Relaxed structures from a DFT study of an N vacancy near the interface of amorphous Al2O3 on amorphous Si3N4

They can include metastable forms and reference structures, such as a clean host or a free molecule. Learned potentials proposed many of the starting structures, and made any amorphous part.

A periodic cell (Al52N71O78Si54, charge +1), relaxed in r2SCAN:
255
Lattice="11 0 0 0 11 0 0 0 22.616" pbc="T T T"
Si 0.858 6.17 0.14
Si 5.829 1.174 0.156
O 0.066 4.698 0.204
N 4.497 4.855 0.255
N 10.813 1.901 0.412
N 0.152 10.209 0.429
O 0.014 7.499 0.507
Si 5.952 4.162 0.716
Si 10.151 8.868 0.712
Al 2.039 9.865 0.718
N 2.296 3.225 0.785
O 8.645 0.588 1.059
Si 3.189 1.754 1.057
Al 9.075 2.317 1.109
N 2.176 6.022 1.181
N 2.035 0.581 1.291
Si 3.135 4.622 1.291
N 6.877 9.218 1.326
Si 3.299 7.309 1.391
Si 0.384 0.608 1.507
N 8.777 6.014 1.671
N 6.141 0.73 1.759
Si 7.521 10.746 1.942
N 2.491 8.675 2.011
N 6.44 4.596 2.296
N 4.717 7.002 2.341
N 9.512 8.983 2.255
N 4.055 1.908 2.526
Si 5.868 8.379 2.468
Si 8.676 7.478 2.621
N 8.901 3.147 2.736
Si 8.16 4.706 2.665
Si 4.934 0.456 3.01
N 3.68 4.5 2.966
N 4.84 9.641 3.043
N 10.948 0.319 3.128
Si 5.112 5.458 3.145
N 7.093 7.503 3.299
Si 3.2 9.326 3.435
Si 9.708 10.132 3.578
N 8.105 10.81 3.597
Si 3.375 2.954 3.72
N 2.851 10.977 3.888
N 1.688 2.525 3.965
Si 1.339 0.857 4.073
N 0.374 4.95 4.133
N 9.469 7.215 4.06
N 8.418 4.973 4.441
N 5.631 0.743 4.524
Si 8.884 3.119 4.486
Si 10.159 5.837 4.705
Si 7.239 6.463 4.683
N 5.704 5.655 4.759
Si 7.236 0.451 4.957
Si 0.724 3.591 4.987
N 2.782 8.811 5.088
N 10.046 9.518 5.151
N 7.695 2.2 5.296
N 4.038 2.805 5.338
N 10.257 2.81 5.519
Si 9.327 7.995 5.608
Si 2.738 10.505 5.585
N 1.179 0.254 5.69
Si 4.911 1.403 5.888
N 7.62 7.492 5.977
N 10.251 6.697 6.223
N 7.215 10.322 6.32
Si 5.212 5.541 6.402
Si 10.888 10.429 6.356
N 1.514 3.734 6.518
Si 2.959 7.838 6.459
N 3.834 0.292 6.607
Si 3.185 3.454 6.694
N 4.646 7.256 6.695
Si 7.19 2.917 6.812
N 9.747 0.515 7.044
N 3.799 4.971 7.045
Si 7.173 8.679 7.077
N 6.057 1.654 7.181
Si 10.049 2.175 7.191
N 6.294 4.397 7.248
N 1.851 6.738 7.223
Si 8.368 10.702 7.533
Si 0.173 6.51 7.579
N 8.793 8.998 7.646
N 0.449 9.429 7.62
N 8.632 2.892 7.826
N 3.191 8.99 7.817
N 3.507 2.534 8.123
Si 0.886 3.929 8.143
Si 3.536 0.839 8.21
Si 2.939 5.844 8.242
Si 4.561 8.007 8.225
N 0.266 2.383 8.48
N 10.699 5.073 8.472
N 6.184 8.441 8.558
Si 10.161 8.862 8.617
Si 1.832 9.653 8.625
N 2.056 0.322 8.812
Si 6.27 1.126 8.823
N 7.618 0.05 9.039
Si 6.045 4.083 9.033
N 10.682 7.371 8.976
N 2.16 4.603 9.074
N 4.775 0.486 9.369
N 3.826 6.894 9.38
Si 8.298 3.263 9.484
N 6.709 2.565 9.572
Si 3.272 3.431 9.598
N 7.512 4.834 9.58
Si 1.195 1.532 9.683
N 4.675 4.316 10.007
Si 10.588 6.036 9.957
N 9.916 9.792 9.973
Si 6.191 8.454 10.296
N 1.611 9.151 10.262
Si 8.387 10.342 10.434
N 2.348 2.445 10.632
Al 3.07 8.12 10.698
N 9.359 3.091 10.823
Si 7.667 5.762 10.904
O 9.223 6.196 10.937
O 6.294 6.764 10.853
N 4.7 9.114 10.856
Si 4.587 10.86 10.94
N 0.28 0.835 10.976
Si 0.304 10.043 10.956
Al 4.573 5.808 11.052
O 0.728 5.921 11.069
N 7.474 9.065 11.206
Si 9.848 1.612 11.561
N 8.652 0.455 11.665
O 3.261 0.1 11.951
O 3.437 6.908 11.951
N 5.677 0.45 12.119
Al 2.642 1.76 12.317
Al 9.221 4.028 12.421
O 7.657 4.993 12.443
O 10.995 9.586 12.433
O 4.961 5.158 12.805
Al 0.932 5.807 12.771
Al 7.351 0.311 12.883
Al 7.281 8.47 12.982
O 3.977 2.768 13.088
O 9.829 2.343 13.19
O 10.546 4.736 13.273
Al 5.35 1.772 13.427
O 1.969 4.44 13.353
Al 4.698 10.26 13.378
O 6.143 7.247 13.493
Al 4.281 7.277 13.49
O 1.419 1.704 13.713
O 1.14 7.195 13.719
Al 9.923 9.718 13.713
Al 6.478 5.492 13.82
O 8.862 8.264 13.804
O 7.085 1.791 13.919
Al 0.597 3.363 13.906
Al 3.664 4.403 13.928
O 3.906 8.88 13.943
O 6.598 9.859 13.902
O 8.733 10.906 14.244
O 4.492 0.6 14.493
Al 8.791 1.711 14.826
O 3.797 6.163 14.776
O 0.248 9.855 14.911
Al 0.979 0.531 15.042
Al 0.864 8.193 15.03
O 7.852 5.961 15.09
O 5.949 4.274 15.169
Al 8.8 7.415 15.395
O 8.736 3.413 15.504
Al 7.442 10.251 15.56
O 10.486 1.261 15.713
O 0.528 3.579 15.687
O 3.372 3.673 15.66
O 10.508 7.37 15.964
O 2.318 0.13 16.102
Al 4.234 0.258 16.201
Al 7.462 4.563 16.192
Al 3.09 6.761 16.238
O 2.179 8.272 16.204
O 8.089 8.758 16.34
O 8.146 0.851 16.417
Al 4.934 3.458 16.498
O 6.012 10.66 16.498
O 1.749 5.678 16.626
Al 10.053 3.541 16.664
Al 1.955 3.921 16.678
O 4.88 1.757 16.893
Al 0.144 6.264 17.184
Al 9.885 0.775 17.343
Al 6.617 1.313 17.295
Al 2.3 9.715 17.26
O 6.825 3.184 17.384
O 9.763 5.152 17.39
O 6.804 5.663 17.579
O 4.157 6.812 17.637
O 3.946 10.11 17.595
O 9.559 2.447 17.98
O 4.544 4.149 18.098
O 9.525 10.169 18.081
Al 5.847 6.963 18.221
Al 8.187 8.93 18.23
O 0.466 0.769 18.334
O 1.459 3.405 18.302
O 6.359 8.598 18.319
O 1.307 9.236 18.593
Al 5.425 10.112 18.575
O 6.731 0.396 18.845
Al 6.294 4.321 18.76
O 0.734 6.408 18.825
O 8.933 7.421 18.861
Al 3.651 6.201 19.268
Al 10.959 10.261 19.276
Al 1.456 1.881 19.383
Al 9.183 5.73 19.378
Al 9.158 3.117 19.523
O 3.249 1.765 19.65
Al 3.985 3.351 19.637
O 7.886 4.445 19.643
O 10.309 4.404 19.828
O 5.359 6.13 19.828
Al 1.074 4.778 19.907
Al 1.249 7.796 19.851
O 2.92 4.779 19.955
O 3.067 7.703 19.964
O 4.546 10.163 20.131
O 5.662 3.389 20.212
O 7.972 9.434 20.151
Al 7.901 0.293 20.293
O 9.782 0.267 20.445
O 10.844 8.763 20.415
O 8.093 2.093 20.455
Al 9.201 8.135 20.623
O 1.396 0.502 20.676
Al 3.333 0.337 20.909
O 1.072 3.115 20.908
O 9.089 6.389 21.114
Al 4.106 8.694 21.13
O 1.127 6.282 21.153
Al 7.141 3.392 21.265
O 5.907 8.077 21.458
Al 10.942 0.485 21.689
O 6.748 0.117 21.77
Al 5.306 6.335 21.819
O 2.901 9.773 21.852
Al 7.076 9.242 22.113
O 6.817 5.222 22.155
O 8.878 8.744 22.296
N 4.195 1.245 22.355
Si 0.83 3.243 22.549
O 8.561 3.609 22.534
O 3.882 7.437 22.452
Al 8.701 5.429 22.556

A periodic cell (Al52N71O78Si54, charge +2, net moment 1 μB), relaxed in r2SCAN:
255
Lattice="11 0 0 0 11 0 0 0 22.616" pbc="T T T"
Al 8.718 5.418 -0.002
Si 5.836 1.234 0.129
Si 0.867 6.135 0.122
O 0.058 4.674 0.212
N 4.52 4.845 0.274
N 10.828 1.868 0.395
O 0.012 7.444 0.506
N 0.149 10.168 0.453
Si 5.977 4.142 0.723
Si 10.166 8.81 0.749
Al 2.041 9.855 0.708
N 2.291 3.221 0.796
O 8.696 0.522 1.014
Si 3.177 1.746 1.049
Al 9.081 2.264 1.034
N 2.171 5.997 1.185
N 6.843 9.312 1.21
N 2.029 0.569 1.299
Si 3.151 4.613 1.288
Si 3.273 7.301 1.368
Si 0.374 0.578 1.51
N 6.198 0.833 1.745
N 8.762 5.957 1.781
Si 7.52 10.773 1.89
N 2.452 8.653 2.006
N 6.456 4.558 2.327
N 4.725 7.034 2.282
Si 5.79 8.499 2.304
N 9.6 8.834 2.342
N 4.049 1.924 2.517
N 8.917 3.009 2.682
Si 8.608 7.447 2.659
Si 8.177 4.587 2.755
N 4.771 9.739 2.896
Si 4.98 0.516 2.956
N 3.697 4.532 2.982
N 10.931 0.291 3.139
Si 5.147 5.495 3.114
N 7.003 7.777 3.222
Si 3.167 9.376 3.392
Si 9.701 10.076 3.587
N 8.101 10.761 3.562
Si 3.396 2.974 3.71
N 2.803 0.001 3.887
N 1.683 2.558 3.95
Si 1.309 0.862 4.081
N 0.314 5.04 4.342
N 8.976 7.053 4.278
Si 8.976 2.915 4.437
N 5.633 0.718 4.506
N 8.591 4.624 4.503
Si 7.105 6.9 4.645
N 5.785 5.789 4.719
Si 7.239 0.407 4.932
Si 9.872 5.731 4.904
Si 0.76 3.532 5.044
N 2.825 8.827 5.062
N 10.023 9.447 5.162
N 7.765 2.081 5.296
N 4.058 2.809 5.321
N 10.354 2.663 5.491
Si 2.742 10.517 5.571
N 1.172 0.245 5.7
Si 9.186 8.045 5.819
Si 4.927 1.397 5.873
N 7.455 7.593 6.11
N 10.17 6.71 6.292
N 7.214 10.353 6.346
Si 10.897 10.389 6.346
Si 5.288 5.581 6.386
Si 2.981 7.862 6.442
N 1.557 3.781 6.517
N 3.84 0.302 6.597
Si 3.243 3.478 6.688
N 4.663 7.287 6.714
Si 7.238 2.902 6.771
N 3.853 5.003 7.011
N 9.786 0.489 7.059
N 6.066 1.672 7.165
Si 10.1 2.142 7.192
N 6.335 4.391 7.204
N 1.859 6.742 7.183
Si 7.078 8.789 7.191
Si 8.395 10.725 7.533
Si 0.194 6.533 7.599
N 8.807 8.983 7.622
N 0.452 9.406 7.622
N 8.681 2.893 7.793
N 3.183 9.004 7.808
N 3.521 2.546 8.109
Si 3.548 0.846 8.203
Si 0.911 3.949 8.158
Si 2.97 5.865 8.214
Si 4.54 8.028 8.249
N 0.311 2.393 8.46
N 10.72 5.085 8.473
N 6.138 8.509 8.629
Si 10.171 8.866 8.64
Si 1.833 9.662 8.629
N 2.067 0.331 8.805
Si 6.28 1.138 8.809
N 7.621 0.038 9.025
Si 6.075 4.09 9.001
N 10.702 7.379 8.999
N 2.197 4.623 9.052
N 4.786 0.497 9.368
N 3.815 6.911 9.383
N 6.748 2.576 9.539
Si 8.332 3.285 9.457
N 7.535 4.856 9.549
Si 3.298 3.444 9.59
Si 1.218 1.542 9.686
N 4.706 4.327 9.98
Si 10.597 6.037 9.973
N 9.904 9.8 9.98
N 1.605 9.164 10.264
Si 6.164 8.472 10.359
Si 8.379 10.355 10.445
N 2.363 2.468 10.623
Al 3.054 8.124 10.726
N 9.386 3.118 10.802
O 6.295 6.77 10.849
Si 7.672 5.766 10.894
O 9.227 6.209 10.935
N 4.675 9.128 10.902
N 0.278 0.851 10.958
Si 0.302 10.063 10.959
Si 4.577 10.88 10.952
Al 4.581 5.801 11.059
O 0.742 5.906 11.071
N 7.468 9.084 11.232
Si 9.849 1.633 11.549
N 8.637 0.494 11.643
O 3.243 0.133 11.931
O 3.439 6.898 11.955
N 5.676 0.452 12.128
Al 2.648 1.784 12.32
Al 9.23 4.037 12.418
O 7.659 4.992 12.426
O 10.987 9.618 12.435
O 4.969 5.152 12.8
Al 0.942 5.807 12.778
Al 7.356 0.314 12.884
Al 7.293 8.47 13.006
O 3.986 2.772 13.092
O 9.829 2.352 13.174
O 10.552 4.743 13.277
Al 5.353 1.77 13.441
O 1.977 4.44 13.354
Al 4.722 10.248 13.392
O 6.146 7.245 13.488
Al 4.283 7.277 13.494
O 1.42 1.711 13.707
O 1.145 7.21 13.705
Al 9.935 9.712 13.732
Al 6.485 5.488 13.817
O 8.875 8.258 13.81
O 7.089 1.789 13.923
Al 0.602 3.367 13.909
Al 3.672 4.403 13.935
O 3.904 8.879 13.945
O 6.6 9.857 13.915
O 8.737 10.903 14.229
O 4.498 0.593 14.499
Al 8.794 1.709 14.821
O 3.804 6.158 14.776
O 0.261 9.85 14.919
Al 0.989 0.532 15.038
Al 0.88 8.188 15.033
O 7.859 5.956 15.08
O 5.955 4.273 15.166
Al 8.814 7.402 15.397
O 8.74 3.411 15.492
Al 7.446 10.247 15.57
O 10.489 1.254 15.703
O 0.537 3.576 15.689
O 3.38 3.667 15.661
O 10.521 7.364 15.963
O 2.323 0.132 16.104
Al 4.236 0.258 16.207
Al 7.471 4.564 16.19
Al 3.104 6.756 16.244
O 2.194 8.267 16.204
O 8.1 8.748 16.344
O 8.151 0.843 16.41
Al 4.943 3.457 16.495
O 6.017 10.649 16.515
O 1.763 5.672 16.632
Al 10.055 3.542 16.652
Al 1.964 3.915 16.682
O 4.895 1.756 16.892
Al 0.152 6.252 17.179
Al 9.89 0.77 17.338
Al 6.63 1.316 17.296
Al 2.303 9.712 17.258
O 6.84 3.187 17.386
O 9.763 5.15 17.38
O 6.815 5.668 17.575
O 4.174 6.812 17.638
O 3.946 10.11 17.602
O 9.568 2.445 17.965
O 4.554 4.147 18.095
O 9.511 10.169 18.1
Al 5.861 6.965 18.226
Al 8.196 8.918 18.228
O 0.467 0.762 18.333
O 1.468 3.401 18.309
O 6.38 8.6 18.339
O 1.297 9.227 18.581
Al 5.437 10.117 18.564
O 6.753 0.395 18.842
Al 6.301 4.329 18.755
O 0.725 6.402 18.823
O 8.929 7.428 18.908
Al 3.663 6.196 19.265
Al 10.962 10.255 19.275
Al 1.462 1.87 19.384
Al 9.198 5.738 19.417
Al 9.172 3.129 19.499
O 3.257 1.759 19.65
Al 3.997 3.345 19.631
O 7.893 4.459 19.649
O 10.322 4.404 19.825
O 5.371 6.123 19.83
Al 1.252 7.791 19.836
Al 1.09 4.763 19.891
O 3.067 7.701 19.948
O 2.936 4.773 19.953
O 4.562 10.16 20.129
O 5.675 3.392 20.21
O 7.957 9.439 20.231
Al 7.915 0.323 20.286
O 9.788 0.256 20.447
O 8.12 2.112 20.441
O 10.856 8.76 20.427
O 1.404 0.483 20.675
Al 9.219 8.126 20.665
Al 3.348 0.332 20.903
O 1.084 3.106 20.905
O 1.14 6.253 21.145
Al 4.106 8.687 21.117
Al 7.168 3.424 21.238
O 9.106 6.374 21.159
O 5.89 8.071 21.46
O 6.746 0.199 21.737
Al 10.951 0.44 21.691
Al 5.31 6.331 21.823
O 2.918 9.775 21.853
Al 7.088 9.278 22.011
O 6.834 5.226 22.186
O 8.891 8.705 22.344
N 4.193 1.252 22.359
O 3.848 7.419 22.427
Si 0.833 3.221 22.54
O 8.571 3.601 22.524

A periodic cell (Al52N71O78Si54, charge +3), relaxed in r2SCAN:
255
Lattice="11 0 0 0 11 0 0 0 22.616" pbc="T T T"
Si 5.822 1.203 0.131
Si 0.868 6.161 0.13
O 0.058 4.695 0.21
N 4.515 4.848 0.262
N 10.825 1.897 0.409
N 0.15 10.206 0.433
O 0.031 7.489 0.515
Si 5.98 4.175 0.714
Si 10.165 8.852 0.715
Al 2.041 9.863 0.709
N 2.294 3.226 0.796
Si 3.181 1.754 1.037
O 8.648 0.602 1.066
Al 9.097 2.322 1.091
N 2.176 6.007 1.19
N 2.04 0.576 1.312
Si 3.148 4.618 1.286
N 6.845 9.299 1.302
Si 3.289 7.301 1.374
Si 0.385 0.604 1.501
N 6.107 0.712 1.749
N 8.816 5.999 1.704
N 2.477 8.665 2.005
Si 7.533 10.789 1.951
N 6.465 4.594 2.301
N 4.715 7.006 2.323
N 9.541 8.946 2.279
Si 5.84 8.392 2.437
N 4.051 1.898 2.524
Si 8.686 7.469 2.628
N 8.928 3.124 2.737
Si 8.183 4.684 2.675
Si 4.892 0.436 3.02
N 3.706 4.502 2.967
N 4.817 9.64 3.022
N 10.954 0.313 3.128
Si 5.138 5.47 3.137
N 7.081 7.552 3.24
Si 3.179 9.313 3.424
Si 9.72 10.121 3.581
N 8.116 10.812 3.598
Si 3.389 2.968 3.714
N 2.872 10.985 3.885
N 1.691 2.541 3.959
Si 1.347 0.857 4.058
N 9.284 7.174 4.162
N 0.412 5.029 4.26
N 5.633 0.727 4.516
Si 8.886 3.086 4.482
N 8.452 4.91 4.467
Si 7.298 6.535 4.646
N 5.753 5.693 4.74
Si 10.082 5.825 4.782
Si 7.238 0.446 4.951
Si 0.731 3.576 4.995
N 2.78 8.813 5.079
N 10.054 9.502 5.147
N 7.696 2.182 5.302
N 4.048 2.791 5.328
N 10.27 2.801 5.513
Si 2.748 10.502 5.586
N 1.192 0.257 5.677
Si 9.269 8.042 5.713
Si 4.914 1.388 5.881
N 7.555 7.525 5.997
N 10.217 6.718 6.263
N 7.202 10.344 6.333
Si 10.9 10.429 6.34
Si 5.239 5.583 6.372
N 1.534 3.718 6.52
Si 2.963 7.845 6.451
N 3.845 0.285 6.611
Si 3.214 3.438 6.687
N 4.645 7.264 6.702
Si 7.191 2.92 6.813
N 9.753 0.516 7.028
N 3.816 4.967 7.008
Si 7.124 8.698 7.105
N 6.047 1.665 7.187
Si 10.051 2.173 7.184
N 1.866 6.718 7.193
N 6.287 4.405 7.255
Si 8.383 10.702 7.528
Si 0.191 6.52 7.585
N 8.809 8.979 7.594
N 0.45 9.431 7.607
N 8.637 2.904 7.817
N 3.181 8.992 7.806
N 3.53 2.532 8.116
Si 3.553 0.827 8.219
Si 0.886 3.933 8.158
Si 2.958 5.85 8.235
Si 4.548 8.016 8.241
N 0.276 2.383 8.462
N 10.71 5.082 8.472
N 6.17 8.455 8.573
Si 10.169 8.861 8.61
Si 1.827 9.658 8.621
N 2.056 0.334 8.8
Si 6.275 1.114 8.839
N 7.619 0.032 9.024
N 10.725 7.383 8.981
Si 6.058 4.085 9.055
N 2.178 4.597 9.05
N 4.779 0.486 9.384
N 3.818 6.892 9.375
Si 8.311 3.273 9.49
N 6.724 2.562 9.564
Si 3.281 3.428 9.61
N 7.522 4.84 9.58
Si 1.193 1.529 9.693
N 4.678 4.316 10.005
Si 10.593 6.052 9.97
N 9.9 9.789 9.957
Si 6.178 8.452 10.318
N 1.607 9.162 10.254
Si 8.377 10.336 10.44
N 2.339 2.454 10.625
Al 3.058 8.115 10.715
N 9.374 3.104 10.819
O 6.291 6.759 10.845
N 4.68 9.107 10.842
Si 7.678 5.774 10.908
O 9.219 6.248 10.91
N 0.263 0.833 10.961
Si 0.289 10.044 10.952
Si 4.569 10.851 10.964
Al 4.584 5.797 11.081
O 0.74 5.907 11.064
N 7.464 9.066 11.216
N 8.629 0.472 11.642
Si 9.838 1.615 11.56
O 3.228 0.119 11.915
O 3.438 6.897 11.953
N 5.666 0.426 12.14
Al 2.644 1.765 12.322
Al 9.219 4.008 12.447
O 7.673 5.002 12.435
O 10.966 9.583 12.419
O 4.973 5.143 12.803
Al 0.939 5.803 12.774
Al 7.355 0.31 12.89
Al 7.288 8.463 12.997
O 3.98 2.764 13.083
O 9.814 2.332 13.181
O 10.555 4.727 13.27
Al 5.348 1.767 13.441
O 1.981 4.441 13.351
Al 4.75 10.243 13.435
O 6.139 7.243 13.483
Al 4.277 7.276 13.497
O 1.415 1.708 13.707
O 1.147 7.203 13.702
Al 9.928 9.706 13.727
Al 6.483 5.491 13.825
O 8.867 8.254 13.806
O 7.085 1.79 13.916
Al 0.616 3.369 13.917
Al 3.673 4.398 13.938
O 3.898 8.879 13.934
O 6.6 9.848 13.923
O 8.732 10.9 14.231
O 4.497 0.599 14.513
Al 8.793 1.706 14.825
O 3.804 6.157 14.778
O 0.261 9.85 14.905
Al 0.985 0.529 15.04
Al 0.88 8.188 15.026
O 7.853 5.957 15.085
O 5.95 4.271 15.168
Al 8.811 7.403 15.395
O 8.74 3.414 15.491
Al 7.444 10.247 15.576
O 10.487 1.254 15.705
O 0.535 3.583 15.693
O 3.375 3.665 15.661
O 10.519 7.363 15.957
O 2.317 0.133 16.109
Al 4.225 0.266 16.222
Al 7.466 4.562 16.19
Al 3.105 6.759 16.245
O 2.191 8.268 16.203
O 8.098 8.749 16.341
O 8.146 0.844 16.41
Al 4.938 3.458 16.498
O 6.012 10.649 16.523
O 1.765 5.676 16.644
Al 10.053 3.546 16.656
Al 1.963 3.919 16.686
O 4.891 1.759 16.904
Al 0.153 6.261 17.179
Al 9.888 0.772 17.338
Al 6.626 1.316 17.3
Al 2.296 9.71 17.263
O 6.842 3.185 17.385
O 9.762 5.155 17.395
O 6.815 5.666 17.582
O 4.173 6.817 17.642
O 3.938 10.114 17.612
O 9.564 2.445 17.966
O 4.559 4.152 18.098
O 9.504 10.174 18.1
Al 5.86 6.966 18.227
Al 8.191 8.92 18.217
O 0.464 0.762 18.337
O 1.466 3.405 18.311
O 6.376 8.601 18.339
O 1.287 9.225 18.585
Al 5.435 10.118 18.564
Al 6.308 4.32 18.749
O 0.705 6.405 18.832
O 6.747 0.402 18.851
O 8.926 7.434 18.889
Al 3.656 6.209 19.268
Al 10.952 10.254 19.273
Al 1.466 1.874 19.374
Al 9.214 5.735 19.375
Al 9.175 3.118 19.505
O 3.261 1.765 19.642
Al 3.996 3.354 19.63
O 7.898 4.453 19.649
O 10.322 4.395 19.834
O 5.361 6.146 19.843
Al 1.241 7.795 19.845
Al 1.087 4.768 19.894
O 2.932 4.782 19.953
O 3.059 7.711 19.958
O 4.565 10.163 20.134
O 5.674 3.399 20.217
O 7.953 9.443 20.228
Al 7.912 0.316 20.286
O 9.786 0.268 20.448
O 10.844 8.768 20.435
O 8.116 2.109 20.459
Al 9.204 8.13 20.643
O 1.412 0.502 20.677
Al 3.344 0.337 20.89
O 1.089 3.114 20.912
O 9.117 6.382 21.126
Al 4.104 8.694 21.122
Al 7.176 3.438 21.224
O 1.139 6.271 21.152
O 5.9 8.083 21.49
Al 10.955 0.481 21.678
O 6.75 0.163 21.769
Al 5.313 6.338 21.802
O 2.92 9.784 21.858
Al 7.09 9.276 22.041
O 6.835 5.224 22.164
N 4.189 1.262 22.345
O 8.867 8.706 22.34
O 3.862 7.423 22.438
Si 0.835 3.244 22.54
O 8.56 3.613 22.549
Al 8.749 5.427 22.569
